Relaxed point defects in RuSTe (P213)

Each is one defect in a periodic cell, named by the atoms that it adds and removes. Nearby atoms may have rearranged, and its site needn't be the most stable one. Unless it was free, the lattice is the bulk crystal's, which may come from another functional.

One interstitial Ru atom (Ru17S16Te16, charge -2), loosely relaxed in r2SCAN+rVV10:
49
Lattice="6.0352 -6.0352 -6.0352 6.0352 6.0352 -6.0352 6.0352 -6.0352 6.0352" pbc="T T T"
Te 9.912 -2.206 -8.475
S 11.347 0.693 -8.255
Te 8.334 -5.277 -6.791
S 12.787 -2.285 -6.781
Te 8.303 0.815 -6.845
Ru 9.176 -2.666 -6.181
Ru 12.014 -0.074 -6.116
Ru 14.926 -2.925 -5.996
S 9.85 -0.637 -5.421
S 9.777 -6.752 -5.286
Te 11.273 -3.762 -5.315
Ru 7.177 -3.561 -5.213
Te 6.836 -0.942 -3.89
Te 6.831 -6.831 -3.787
Te 12.825 -6.787 -3.823
Te 12.81 -0.75 -3.763
S 8.37 2.264 -3.756
S 14.241 -3.733 -3.738
S 8.266 -3.951 -3.37
Ru 15.138 -5.927 -3.166
Ru 9.138 0.058 -3.161
Ru 9.192 -6.031 -3.032
Ru 6.17 2.91 -2.999
Ru 12.124 -3.104 -2.946
Ru 6.068 -3.167 -2.772
S 5.353 0.685 -2.358
Te 9.842 -8.369 -2.263
S 11.369 -5.316 -2.319
Te 3.74 -2.238 -2.26
Te 9.815 -2.244 -2.248
S 12.928 -8.176 -0.936
Te 8.264 0.733 -0.82
Te 8.349 -5.331 -0.7
S 6.725 -2.292 -0.685
S 12.773 -2.292 -0.735
Ru 11.999 -6.096 -0.154
Ru 5.952 -0.084 -0.115
Ru 12.045 -0.137 -0.102
Ru 8.979 -2.953 0.087
Ru 2.938 -2.915 0.079
S 9.788 -6.803 0.709
Te 5.282 -3.769 0.748
Te 11.341 -3.798 0.725
S 9.733 -0.791 0.682
Te 10.864 -10.111 1.023
S 8.357 -3.737 2.279
Ru 9.133 -5.941 2.927
Ru 6.148 -3.103 3.049
S 5.336 -5.299 3.742

One interstitial Ru atom (Ru17S16Te16, charge -4), loosely relaxed in r2SCAN+rVV10:
49
Lattice="6.0352 -6.0352 -6.0352 6.0352 6.0352 -6.0352 6.0352 -6.0352 6.0352" pbc="T T T"
Te 12.808 -0.764 -9.802
Ru 12.129 -3.088 -8.941
S 11.31 0.724 -8.291
Te 9.802 -2.288 -8.192
Te 8.069 1.179 -7.032
Te 8.301 -5.218 -6.762
S 12.808 -2.287 -6.738
S 6.745 3.874 -6.708
Ru 8.037 -1.059 -6.222
Ru 12.005 -0.103 -6.095
Ru 14.979 -2.919 -5.95
Ru 9.277 -3.152 -5.803
S 15.801 -6.758 -5.286
S 9.781 -6.743 -5.292
Te 11.5 -3.895 -5.2
S 9.996 -0.914 -5.153
Te 5.237 2.318 -5.224
Te 6.871 -0.808 -3.944
Te 12.826 -6.836 -3.77
S 14.374 -3.735 -3.774
S 8.315 2.259 -3.763
S 8.371 -3.775 -3.698
Ru 15.163 -5.959 -3.103
Ru 9.107 -5.943 -3.073
Ru 9.194 0.073 -3.04
Ru 6.13 -3.111 -2.935
Ru 12.173 -3.112 -2.882
Te 9.737 -8.316 -2.289
S 11.253 -5.294 -2.314
S 5.309 0.742 -2.255
S 11.357 0.71 -2.277
Te 9.824 -2.265 -2.203
Te 3.818 -2.184 -2.245
S 12.408 -8.307 -0.85
Te 8.3 0.76 -0.761
Te 8.268 -5.255 -0.729
S 6.737 -2.315 -0.738
Ru 11.711 -6.005 -0.112
Ru 6.008 -0.136 -0.066
Ru 11.979 -0.042 -0.066
Ru 8.951 -2.909 0.119
Ru 2.967 -2.825 0.106
S 9.689 -6.732 0.739
Te 5.243 -3.809 0.712
Te 11.255 -9.82 0.801
Te 6.82 -6.813 2.29
S 8.316 -3.731 2.336
Ru 9.113 -5.921 2.955
Ru 6.045 -3.149 3.06

One interstitial Ru atom (Ru17S16Te16, charge +3, atomic moments summing to 0.9 μB), loosely relaxed in r2SCAN+rVV10:
49
Lattice="6.0352 -6.0352 -6.0352 6.0352 6.0352 -6.0352 6.0352 -6.0352 6.0352" pbc="T T T"
Te 12.792 -0.748 -9.781
Ru 12.146 -3.105 -8.954
Te 9.8 -2.257 -8.334
S 11.344 0.701 -8.35
Te 8.083 1.088 -7.054
S 6.883 -2.598 -6.822
S 12.801 -2.301 -6.751
Ru 11.979 -0.111 -6.112
Ru 9.076 -3.04 -5.924
Ru 7.894 -0.901 -5.614
S 9.784 -6.745 -5.297
Te 5.282 -3.784 -5.251
Te 11.434 -3.802 -5.266
S 10.043 -0.883 -5.215
S 14.412 -3.699 -3.781
Te 12.807 -6.811 -3.749
S 8.365 -3.781 -3.708
S 8.341 2.304 -3.747
Te 6.647 -0.734 -3.526
Ru 15.143 -5.922 -3.161
Ru 9.125 0.041 -3.189
Ru 9.122 -5.948 -3.113
Ru 6.097 -3.126 -2.892
Ru 12.181 -3.121 -2.907
S 11.268 -5.281 -2.369
Te 9.795 -8.321 -2.301
Te 9.782 -2.294 -2.271
Te 3.756 -2.242 -2.274
S 11.365 0.693 -2.31
S 5.255 0.806 -2.221
Te 8.291 -5.265 -0.756
Te 8.32 0.754 -0.757
S 6.718 -2.325 -0.668
S 12.744 -2.233 -0.697
Te 2.295 0.657 -0.725
Ru 11.753 -5.935 -0.145
Ru 5.96 -0.089 -0.056
Ru 11.972 -0.085 -0.074
Ru 9.002 -8.944 0.064
Ru 2.924 -2.853 0.076
Ru 8.946 -2.91 0.085
S 9.702 -6.72 0.718
Te 5.25 -3.777 0.728
S 9.748 -0.711 0.687
Te 11.283 -3.665 0.771
Te 6.812 -6.788 2.3
S 8.347 -3.733 2.305
Ru 9.125 -5.925 2.939
Ru 6.117 -3.149 3.096

One interstitial Ru atom (Ru17S16Te16, charge +1, atomic moments summing to 0.9 μB), loosely relaxed in r2SCAN+rVV10:
49
Lattice="6.0352 -6.0352 -6.0352 6.0352 6.0352 -6.0352 6.0352 -6.0352 6.0352" pbc="T T T"
Te 12.789 -0.736 -9.776
Ru 12.152 -3.085 -8.953
Te 9.805 -2.267 -8.312
S 11.338 0.712 -8.34
Te 8.077 1.084 -7.033
S 6.901 -2.615 -6.811
S 12.805 -2.291 -6.746
Ru 12.009 -0.097 -6.114
Ru 9.09 -3.121 -5.928
Ru 7.977 -0.937 -5.722
S 9.786 -6.757 -5.284
Te 5.267 -3.784 -5.258
Te 11.43 -3.807 -5.258
S 10.066 -0.897 -5.178
Te 12.812 -6.81 -3.751
S 14.397 -3.708 -3.779
S 8.363 -3.782 -3.708
Te 6.624 -0.718 -3.694
S 8.349 2.304 -3.747
Ru 15.141 -5.929 -3.155
Ru 9.121 -5.949 -3.105
Ru 9.118 0.063 -3.138
Ru 6.086 -3.113 -2.916
Ru 12.157 -3.1 -2.917
Te 9.801 -8.313 -2.293
S 11.281 -5.281 -2.34
Te 9.771 -2.275 -2.269
Te 3.757 -2.245 -2.278
S 11.356 0.696 -2.31
S 5.266 0.789 -2.204
Te 8.296 -5.256 -0.757
Te 8.31 0.757 -0.762
S 6.713 -2.315 -0.696
S 12.74 -2.233 -0.699
Te 2.291 0.632 -0.721
Ru 11.725 -5.917 -0.088
Ru 11.966 -0.087 -0.07
Ru 5.964 -0.09 -0.049
Ru 8.993 -8.939 0.067
Ru 8.945 -2.904 0.09
Ru 2.931 -2.85 0.078
S 9.693 -6.703 0.73
Te 5.254 -3.778 0.717
S 9.74 -0.706 0.69
Te 11.277 -3.656 0.787
Te 6.803 -6.787 2.295
S 8.345 -3.738 2.314
Ru 9.112 -5.938 2.948
Ru 6.118 -3.146 3.092

One interstitial Ru atom (Ru17S16Te16, charge -1, atomic moments summing to 0.8 μB), loosely relaxed in r2SCAN+rVV10:
49
Lattice="6.0352 -6.0352 -6.0352 6.0352 6.0352 -6.0352 6.0352 -6.0352 6.0352" pbc="T T T"
Te 12.863 -0.798 -9.807
Te 9.905 -2.218 -8.482
S 11.364 0.67 -8.269
Te 8.338 -5.275 -6.785
S 12.785 -2.283 -6.782
Te 8.315 0.808 -6.832
Ru 9.173 -2.672 -6.182
Ru 12.017 -0.073 -6.119
Ru 14.917 -2.936 -5.984
S 9.85 -0.639 -5.426
S 9.774 -6.747 -5.289
Te 11.276 -3.759 -5.319
Te 5.309 2.242 -5.309
Ru 7.17 -3.546 -5.21
Te 6.831 -0.941 -3.883
Te 12.816 -6.778 -3.822
Te 12.81 -0.744 -3.755
S 8.373 2.264 -3.751
S 14.253 -3.724 -3.725
S 8.277 -3.95 -3.375
Ru 15.155 -5.921 -3.174
Ru 9.14 0.051 -3.159
Ru 9.192 -6.03 -3.03
Ru 6.17 2.908 -2.993
Ru 12.127 -3.106 -2.945
Ru 6.05 -3.189 -2.777
S 5.352 0.684 -2.355
Te 9.837 -8.374 -2.262
S 11.376 -5.319 -2.319
Te 9.808 -2.254 -2.261
Te 3.724 -2.242 -2.264
S 12.934 -8.172 -0.943
Te 8.256 0.729 -0.824
Te 8.358 -5.332 -0.691
S 6.729 -2.292 -0.687
S 12.77 -2.297 -0.732
Ru 12.006 -6.091 -0.159
Ru 5.944 -0.087 -0.113
Ru 12.031 -0.131 -0.078
Ru 2.937 -2.911 0.079
Ru 8.985 -2.943 0.087
S 9.788 -6.801 0.713
Te 5.288 -3.764 0.743
S 9.725 -0.774 0.657
Te 10.867 -10.099 1.01
S 8.356 -3.736 2.276
Ru 9.133 -5.939 2.931
Ru 6.149 -3.102 3.05
S 5.337 -5.302 3.737

One interstitial Ru atom (Ru17S16Te16, charge -3, atomic moments summing to 0.7 μB), loosely relaxed in r2SCAN+rVV10:
49
Lattice="6.0352 -6.0352 -6.0352 6.0352 6.0352 -6.0352 6.0352 -6.0352 6.0352" pbc="T T T"
Te 12.793 -0.748 -9.781
Ru 12.135 -3.082 -8.939
S 11.316 0.728 -8.3
Te 9.792 -2.284 -8.201
Te 8.065 1.162 -7.016
Te 8.306 -5.225 -6.757
S 12.801 -2.291 -6.734
S 6.73 3.859 -6.694
Ru 8.037 -1.082 -6.221
Ru 12.011 -0.102 -6.094
Ru 14.978 -2.93 -5.947
Ru 9.274 -3.158 -5.791
S 15.796 -6.756 -5.293
S 9.776 -6.745 -5.297
Te 11.504 -3.891 -5.207
Te 5.242 2.327 -5.227
S 10 -0.916 -5.142
Te 6.87 -0.802 -3.935
Te 12.819 -6.834 -3.774
S 14.39 -3.719 -3.757
S 8.323 2.264 -3.757
S 8.38 -3.771 -3.696
Ru 9.104 -5.942 -3.079
Ru 15.149 -5.937 -3.109
Ru 9.194 0.075 -3.038
Ru 6.124 -3.109 -2.936
Ru 12.184 -3.11 -2.882
Te 9.731 -8.319 -2.295
S 11.258 -5.296 -2.329
Te 3.809 -2.187 -2.255
S 5.307 0.742 -2.261
S 11.359 0.707 -2.282
Te 9.818 -2.27 -2.204
S 12.4 -8.31 -0.856
Te 8.304 0.748 -0.753
Te 8.276 -5.26 -0.728
S 6.736 -2.32 -0.735
Ru 11.729 -5.991 -0.136
Ru 6.006 -0.138 -0.073
Ru 11.984 -0.049 -0.062
Ru 8.952 -2.913 0.124
Ru 2.959 -2.83 0.098
S 9.696 -6.736 0.737
Te 5.25 -3.804 0.708
Te 11.262 -9.816 0.795
Te 6.815 -6.801 2.299
S 8.315 -3.727 2.343
Ru 9.112 -5.917 2.953
Ru 6.042 -3.153 3.059

One interstitial Te atom (Ru16S16Te17, charge +2), loosely relaxed in r2SCAN+rVV10:
49
Lattice="6.0352 -6.0352 -6.0352 6.0352 6.0352 -6.0352 6.0352 -6.0352 6.0352" pbc="T T T"
Te 12.877 -0.83 -9.753
Ru 9.186 0.076 -9.139
Te 9.91 -2.275 -8.364
S 11.4 0.655 -8.271
Te 14.364 -5.318 -6.741
S 12.821 -2.327 -6.72
Te 8.353 0.745 -6.743
S 6.786 3.691 -6.703
Ru 12.035 -0.143 -6.096
Ru 9.013 -2.94 -5.989
Ru 15.026 -2.987 -5.902
Ru 8.985 3.076 -5.904
S 6.809 -2.308 -5.523
Te 11.387 -3.779 -5.265
S 9.797 -0.733 -5.309
Te 5.333 2.246 -5.249
Te 5.097 -4.027 -5.065
Te 12.859 -6.793 -3.845
S 14.377 -3.764 -3.672
Te 12.833 -0.792 -3.73
S 8.389 2.258 -3.683
Te 8.394 -3.831 -3.605
Te 6.731 -0.657 -3.529
Ru 3.098 0.062 -3.058
Ru 9.227 -6.102 -3.029
Ru 9.151 0.086 -3.049
Ru 12.204 -3.146 -2.886
Ru 6.17 2.894 -2.896
Ru 6.037 -3.136 -2.775
S 11.427 -5.391 -2.276
Te 9.866 -8.422 -2.215
Te 3.715 -2.284 -2.206
S 5.271 0.761 -2.203
Te 9.923 -2.2 -2.143
S 13.204 -8.138 -1.428
Te 8.382 -5.368 -0.68
S 6.761 -2.334 -0.655
Te 2.29 0.706 -0.715
Ru 5.96 -0.091 -0.052
Ru 12.012 -6.133 -0.004
Ru 12.03 -0.159 -0.04
Ru 9.017 -2.983 0.148
Te 5.3 -3.828 0.706
S 3.752 -0.766 0.749
S 9.778 -0.779 0.738
S 9.787 -6.8 0.783
S 8.405 -3.803 2.287
Ru 6.168 -3.204 3.025
S 5.371 -5.362 3.744

One interstitial Te atom (Ru16S16Te17, charge +4), relaxed in r2SCAN+rVV10:
49
Lattice="6.0352 -6.0352 -6.0352 6.0352 6.0352 -6.0352 6.0352 -6.0352 6.0352" pbc="T T T"
Te 12.779 -0.823 -9.819
Te 9.797 -2.289 -8.427
S 11.34 0.686 -8.39
S 12.777 -2.339 -6.81
Te 8.303 0.696 -6.808
S 6.895 3.638 -6.691
Ru 11.987 -0.149 -6.191
Ru 8.983 -2.942 -6.095
Ru 15.003 -2.97 -5.986
Ru 8.975 3.049 -5.946
Te 11.354 -3.76 -5.356
S 9.726 -0.784 -5.39
S 15.723 -6.731 -5.298
Te 8.358 -3.878 -3.903
Te 6.597 -0.683 -3.877
Te 12.789 -6.804 -3.782
S 14.414 -3.799 -3.791
S 8.323 2.221 -3.746
Ru 9.154 -6.071 -3.105
Ru 15.162 -5.969 -3.145
Ru 9.049 0.001 -3.114
Ru 12.274 -3.159 -3.007
Ru 6.097 2.872 -2.987
Ru 6.041 -3.102 -2.931
S 11.361 -5.365 -2.376
Te 9.793 -8.411 -2.294
Te 3.671 -2.302 -2.311
S 5.282 0.712 -2.321
S 8.194 -2.12 -2.202
Te 10.584 -1.842 -1.847
S 12.779 -8.361 -0.784
Te 8.296 -5.342 -0.779
Te 2.273 0.684 -0.839
Te 8.249 0.748 -0.748
S 6.487 -2.342 -0.547
Ru 11.947 -6.149 -0.176
Ru 11.935 -0.202 -0.179
Ru 5.894 -0.117 -0.095
Ru 8.904 -2.93 0.028
S 9.734 -6.79 0.636
Te 11.31 -9.826 0.68
Te 11.306 -3.829 0.704
S 3.709 -0.778 0.687
Te 5.218 -3.917 0.791
Te 6.837 -6.825 2.149
S 8.356 -3.77 2.234
Ru 9.125 -5.98 2.861
Ru 6.118 -3.14 3.078
S 5.375 -5.277 3.636

One interstitial Te atom (Ru16S16Te17, charge +6), loosely relaxed in r2SCAN+rVV10:
49
Lattice="6.0352 -6.0352 -6.0352 6.0352 6.0352 -6.0352 6.0352 -6.0352 6.0352" pbc="T T T"
Te 12.766 -0.83 -9.811
Te 9.796 -2.28 -8.44
S 11.347 0.69 -8.381
Te 14.272 -5.278 -6.767
S 12.776 -2.332 -6.815
Te 8.302 0.693 -6.791
S 6.899 3.632 -6.665
Ru 11.979 -0.14 -6.181
Ru 8.963 -2.935 -6.108
Ru 14.995 -2.96 -5.969
Ru 8.995 3.04 -5.939
Te 11.357 -3.752 -5.367
S 9.713 -0.802 -5.382
S 15.699 -6.701 -5.3
Te 8.371 -3.931 -3.954
Te 6.558 -0.665 -3.854
Te 12.779 -6.797 -3.776
S 14.406 -3.794 -3.785
S 8.334 2.204 -3.734
Ru 9.141 -6.094 -3.116
Ru 15.162 -5.957 -3.139
Ru 9.018 -0.087 -3.058
Ru 12.263 -3.176 -3.019
Ru 6.085 2.862 -2.986
Ru 6.094 -3.051 -2.891
S 11.352 -5.371 -2.366
Te 9.797 -8.429 -2.285
Te 3.674 -2.294 -2.299
S 8.239 -2.217 -2.268
S 5.268 0.732 -2.302
Te 10.632 -1.787 -1.803
S 12.778 -8.361 -0.778
Te 8.288 -5.351 -0.79
Te 2.278 0.675 -0.846
S 6.498 -2.285 -0.559
Ru 11.948 -6.153 -0.173
Ru 11.923 -0.202 -0.192
Ru 5.891 -0.098 -0.088
Ru 8.871 -2.898 -0.04
S 9.733 -6.789 0.627
Te 11.31 -9.813 0.69
Te 11.301 -3.83 0.701
S 3.71 -0.784 0.686
Te 5.24 -3.901 0.77
Te 6.844 -6.834 2.141
S 8.367 -3.762 2.212
Ru 9.13 -5.979 2.852
Ru 6.116 -3.147 3.062
S 5.412 -5.276 3.632

One interstitial Te atom (Ru16S16Te17, charge +5, atomic moments summing to 0.9 μB), loosely relaxed in r2SCAN+rVV10:
49
Lattice="6.0352 -6.0352 -6.0352 6.0352 6.0352 -6.0352 6.0352 -6.0352 6.0352" pbc="T T T"
Te 12.775 -0.828 -9.821
Te 9.792 -2.285 -8.424
S 11.34 0.678 -8.384
Te 14.279 -5.282 -6.77
S 12.779 -2.331 -6.807
Te 8.308 0.692 -6.801
S 6.897 3.632 -6.684
Ru 11.983 -0.139 -6.18
Ru 8.962 -2.933 -6.094
Ru 15.009 -2.964 -5.987
Ru 8.983 3.043 -5.944
Te 11.351 -3.754 -5.364
S 9.72 -0.79 -5.379
S 15.711 -6.721 -5.299
Te 8.367 -3.901 -3.931
Te 6.57 -0.68 -3.863
Te 12.779 -6.802 -3.777
S 14.417 -3.796 -3.797
S 8.324 2.217 -3.738
Ru 9.149 -6.069 -3.124
Ru 15.157 -5.965 -3.145
Ru 9.023 -0.04 -3.083
Ru 12.273 -3.173 -3.016
Ru 6.086 2.87 -2.981
Ru 6.074 -3.091 -2.91
S 11.356 -5.366 -2.37
Te 9.797 -8.405 -2.3
Te 3.679 -2.303 -2.307
S 5.275 0.722 -2.308
S 8.213 -2.166 -2.232
Te 10.605 -1.823 -1.833
S 12.774 -8.353 -0.782
Te 8.297 -5.353 -0.787
Te 2.271 0.684 -0.84
S 6.492 -2.314 -0.552
Ru 11.953 -6.142 -0.172
Ru 11.927 -0.205 -0.188
Ru 5.896 -0.105 -0.091
Ru 8.886 -2.919 -0.004
S 9.739 -6.789 0.633
Te 11.315 -9.825 0.686
Te 11.304 -3.824 0.704
S 3.713 -0.783 0.681
Te 5.228 -3.903 0.783
Te 6.844 -6.835 2.147
S 8.364 -3.769 2.225
Ru 9.128 -5.982 2.861
Ru 6.121 -3.149 3.074
S 5.389 -5.282 3.63

One interstitial Te atom (Ru16S16Te17, charge +3, atomic moments summing to 0.9 μB), loosely relaxed in r2SCAN+rVV10:
49
Lattice="6.0352 -6.0352 -6.0352 6.0352 6.0352 -6.0352 6.0352 -6.0352 6.0352" pbc="T T T"
Te 12.79 -0.826 -9.819
Te 9.797 -2.286 -8.423
S 11.331 0.682 -8.389
S 12.771 -2.341 -6.807
Te 8.301 0.698 -6.805
S 6.91 3.666 -6.698
Ru 11.981 -0.146 -6.187
Ru 8.99 -2.937 -6.093
Ru 15 -2.968 -5.991
Ru 8.971 3.042 -5.938
Te 11.342 -3.771 -5.355
S 9.726 -0.784 -5.382
S 15.736 -6.734 -5.292
Te 8.304 -3.898 -3.92
Te 6.592 -0.703 -3.876
Te 12.79 -6.805 -3.786
S 14.414 -3.796 -3.787
S 8.324 2.215 -3.742
Ru 9.158 -6.074 -3.103
Ru 15.157 -5.968 -3.142
Ru 9.048 -0.005 -3.112
Ru 12.266 -3.171 -3.025
Ru 6.095 2.871 -2.986
Ru 5.989 -3.115 -2.948
S 11.359 -5.361 -2.381
Te 9.794 -8.41 -2.294
Te 3.671 -2.294 -2.299
S 5.282 0.707 -2.324
S 8.258 -2.13 -2.224
Te 10.589 -1.865 -1.859
S 12.775 -8.358 -0.78
Te 8.292 -5.341 -0.782
Te 2.275 0.699 -0.838
Te 8.252 0.74 -0.742
S 6.496 -2.354 -0.569
Ru 11.948 -6.141 -0.175
Ru 5.895 -0.128 -0.098
Ru 11.985 -0.139 -0.136
Ru 8.903 -2.935 0.021
S 9.732 -6.789 0.638
Te 11.297 -9.827 0.685
Te 11.316 -3.814 0.696
S 3.711 -0.782 0.69
Te 5.227 -3.905 0.788
Te 6.829 -6.822 2.155
S 8.358 -3.767 2.23
Ru 9.118 -5.977 2.858
Ru 6.12 -3.139 3.075
S 5.378 -5.273 3.66

One interstitial S atom (Ru16S17Te16, charge +2), loosely relaxed in r2SCAN+rVV10:
49
Lattice="6.0352 -6.0352 -6.0352 6.0352 6.0352 -6.0352 6.0352 -6.0352 6.0352" pbc="T T T"
Te 12.764 -0.879 -9.803
S 11.352 0.67 -8.36
Te 9.784 -2.288 -8.343
Te 14.334 -5.285 -6.755
Te 8.311 0.745 -6.78
S 12.767 -2.319 -6.73
S 6.773 3.702 -6.723
Ru 12.009 -0.09 -6.161
Ru 8.972 -2.917 -5.997
Ru 14.998 -2.951 -5.941
S 9.826 -0.656 -5.392
S 15.777 -6.756 -5.295
Te 11.314 -3.774 -5.269
Te 5.294 2.244 -5.278
S 7.985 -4.47 -3.993
Te 12.799 -6.809 -3.752
S 8.352 -2.499 -3.79
Te 12.823 -0.778 -3.795
S 14.391 -3.765 -3.732
Te 6.66 -0.566 -3.702
S 8.345 2.303 -3.737
Ru 9.165 -6.069 -3.08
Ru 15.159 -5.962 -3.1
Ru 9.148 0.175 -3.064
Ru 6.146 -3.107 -2.95
Ru 12.179 -3.138 -2.922
Ru 6.086 2.891 -2.907
Te 9.81 -8.391 -2.257
S 11.372 -5.352 -2.3
Te 3.746 -2.289 -2.283
S 5.235 0.748 -2.226
Te 10.025 -2.101 -2.043
Te 2.255 0.706 -0.796
S 12.759 -8.343 -0.732
Te 8.346 -5.305 -0.739
S 6.749 -2.293 -0.693
Ru 11.991 -6.128 -0.074
Ru 5.944 -0.089 -0.066
Ru 11.969 -0.131 -0.104
Ru 2.953 -2.939 0.079
Ru 8.989 -2.949 0.112
Te 11.297 -9.819 0.712
S 9.754 -6.774 0.7
Te 5.319 -3.78 0.717
S 3.736 -0.763 0.695
S 8.334 -3.77 2.302
Ru 9.12 -5.968 2.92
Ru 6.13 -3.145 3.096
S 5.356 -5.318 3.697

One interstitial S atom (Ru16S17Te16, charge +4), loosely relaxed in r2SCAN+rVV10:
49
Lattice="6.0352 -6.0352 -6.0352 6.0352 6.0352 -6.0352 6.0352 -6.0352 6.0352" pbc="T T T"
Te 12.978 -1.056 -10.126
Te 9.825 -2.254 -8.353
S 10.687 1.056 -8.053
Te 14.362 -5.282 -6.785
Te 8.336 -5.246 -6.809
S 12.824 -2.306 -6.77
S 6.754 -2.308 -6.744
Te 8.238 0.758 -6.739
Ru 12.059 -0.063 -6.202
Ru 9.012 -2.879 -5.983
Te 5.334 -3.8 -5.315
Te 11.358 -3.732 -5.336
S 9.757 -0.7 -5.335
Te 5.306 2.248 -5.306
Te 12.764 -6.804 -3.786
S 14.372 -3.718 -3.762
S 8.447 -3.614 -3.807
Te 12.818 -0.75 -3.778
Te 6.785 -0.738 -3.753
S 8.395 2.261 -3.707
Ru 15.12 -5.936 -3.166
Ru 9.108 -5.89 -3.068
Ru 9.161 0.087 -3.109
Ru 12.166 -3.122 -2.96
Ru 12.172 -9.146 -2.921
Ru 6.193 -3.171 -2.929
Ru 6.146 2.876 -2.95
S 6.772 -5.352 -2.39
Te 9.807 -8.301 -2.269
S 11.387 -5.304 -2.319
Te 3.743 -2.221 -2.26
Te 9.828 -2.245 -2.267
S 5.328 0.71 -2.317
S 12.775 -2.322 -0.77
S 6.762 -2.277 -0.686
Te 8.524 -5.292 -0.539
Ru 12.019 -0.084 -0.159
Ru 11.962 -6.162 -0.074
Ru 5.958 -0.069 -0.1
Ru 9.015 -8.963 0.099
Ru 2.93 -2.904 0.109
Ru 9.002 -2.911 0.104
S 3.75 -0.69 0.68
S 9.744 -0.715 0.677
S 9.851 -6.856 0.792
Te 5.32 -3.734 0.76
S 8.361 -3.705 2.326
Ru 9.156 -5.94 2.912
S 5.328 -5.303 3.685

One interstitial S atom (Ru16S17Te16, charge +3, atomic moments summing to 0.9 μB), loosely relaxed in r2SCAN+rVV10:
49
Lattice="6.0352 -6.0352 -6.0352 6.0352 6.0352 -6.0352 6.0352 -6.0352 6.0352" pbc="T T T"
Te 12.997 -1.021 -10.088
Te 9.82 -2.256 -8.357
S 10.691 1.044 -8.067
Te 8.339 -5.251 -6.803
S 12.82 -2.306 -6.761
S 6.757 -2.309 -6.748
Te 8.227 0.762 -6.745
Ru 12.052 -0.079 -6.163
Ru 9.013 -2.887 -5.985
Te 5.327 -3.791 -5.314
Te 11.359 -3.741 -5.334
S 9.763 -0.701 -5.345
Te 12.766 -6.805 -3.788
S 14.364 -3.719 -3.757
S 8.454 -3.645 -3.808
Te 6.793 -0.729 -3.758
S 8.393 2.268 -3.713
Ru 15.101 -5.94 -3.152
Ru 9.186 -5.925 -3.094
Ru 3.117 0.101 -3.111
Ru 9.162 0.088 -3.112
Ru 12.169 -3.113 -2.961
Ru 6.139 2.889 -2.95
Ru 6.167 -3.123 -2.938
S 6.678 -5.304 -2.367
Te 9.814 -8.308 -2.266
S 11.389 -5.308 -2.325
Te 9.821 -2.253 -2.269
Te 3.74 -2.213 -2.264
S 5.336 0.714 -2.314
S 12.776 -2.318 -0.762
Te 8.337 0.748 -0.75
S 6.762 -2.278 -0.696
Te 8.521 -5.315 -0.583
Ru 11.981 -6.156 -0.072
Ru 5.968 -0.074 -0.108
Ru 12.017 -0.084 -0.148
Ru 9.007 -8.973 0.098
Ru 2.934 -2.906 0.101
Ru 9.002 -2.92 0.099
Te 11.34 -3.784 0.729
S 3.769 -0.694 0.676
S 9.759 -0.715 0.682
S 9.842 -6.843 0.79
Te 5.32 -3.746 0.756
Te 6.786 -6.784 2.267
S 8.361 -3.714 2.322
Ru 6.128 -3.11 3.105
S 5.333 -5.304 3.696

Ru in place of one Te atom (Ru17S16Te15, charge +2), loosely relaxed in r2SCAN+rVV10:
48
Lattice="6.0352 -6.0352 -6.0352 6.0352 6.0352 -6.0352 6.0352 -6.0352 6.0352" pbc="T T T"
Te 9.778 -2.28 -8.347
Te 8.33 -5.281 -6.768
Te 8.33 0.75 -6.766
S 6.746 -2.295 -6.747
S 12.777 -2.295 -6.739
S 6.725 3.777 -6.725
Ru 12.003 -0.082 -6.115
Ru 8.98 -2.911 -5.969
Te 11.327 -3.756 -5.308
Te 5.307 -3.746 -5.298
S 9.795 -0.744 -5.347
Te 5.323 2.283 -5.316
Te 12.803 -6.771 -3.756
S 14.385 -3.738 -3.756
Te 6.762 -0.757 -3.761
Te 12.792 -0.738 -3.752
Te 6.783 -6.761 -3.741
S 8.392 -3.647 -3.7
S 8.333 2.316 -3.723
Ru 15.165 -5.959 -3.108
Ru 9.161 -5.949 -3.085
Ru 9.221 -0.167 -3.04
Ru 6.1 -3.091 -2.924
Ru 11.949 -3.044 -2.856
Ru 6.106 2.932 -2.935
Ru 9.705 -2.402 -2.372
Te 9.793 -8.313 -2.287
S 5.333 -5.316 -2.312
S 11.346 -5.336 -2.274
Te 3.732 -2.281 -2.296
S 5.343 0.718 -2.317
S 11.372 0.68 -2.281
Te 8.325 -5.293 -0.75
S 6.729 -2.267 -0.736
Te 8.335 0.728 -0.734
Ru 12.003 -6.112 -0.087
Ru 9.055 -2.861 -0.116
Ru 5.974 -0.079 -0.084
Ru 12.006 -0.07 -0.073
Ru 8.976 -8.963 0.06
Ru 2.944 -2.927 0.072
S 9.762 -6.744 0.698
Te 5.313 -3.752 0.731
S 3.733 -0.712 0.708
S 9.797 -0.702 0.683
S 8.344 -3.75 2.301
Ru 9.137 -5.965 2.929
Ru 6.111 -3.101 3.095
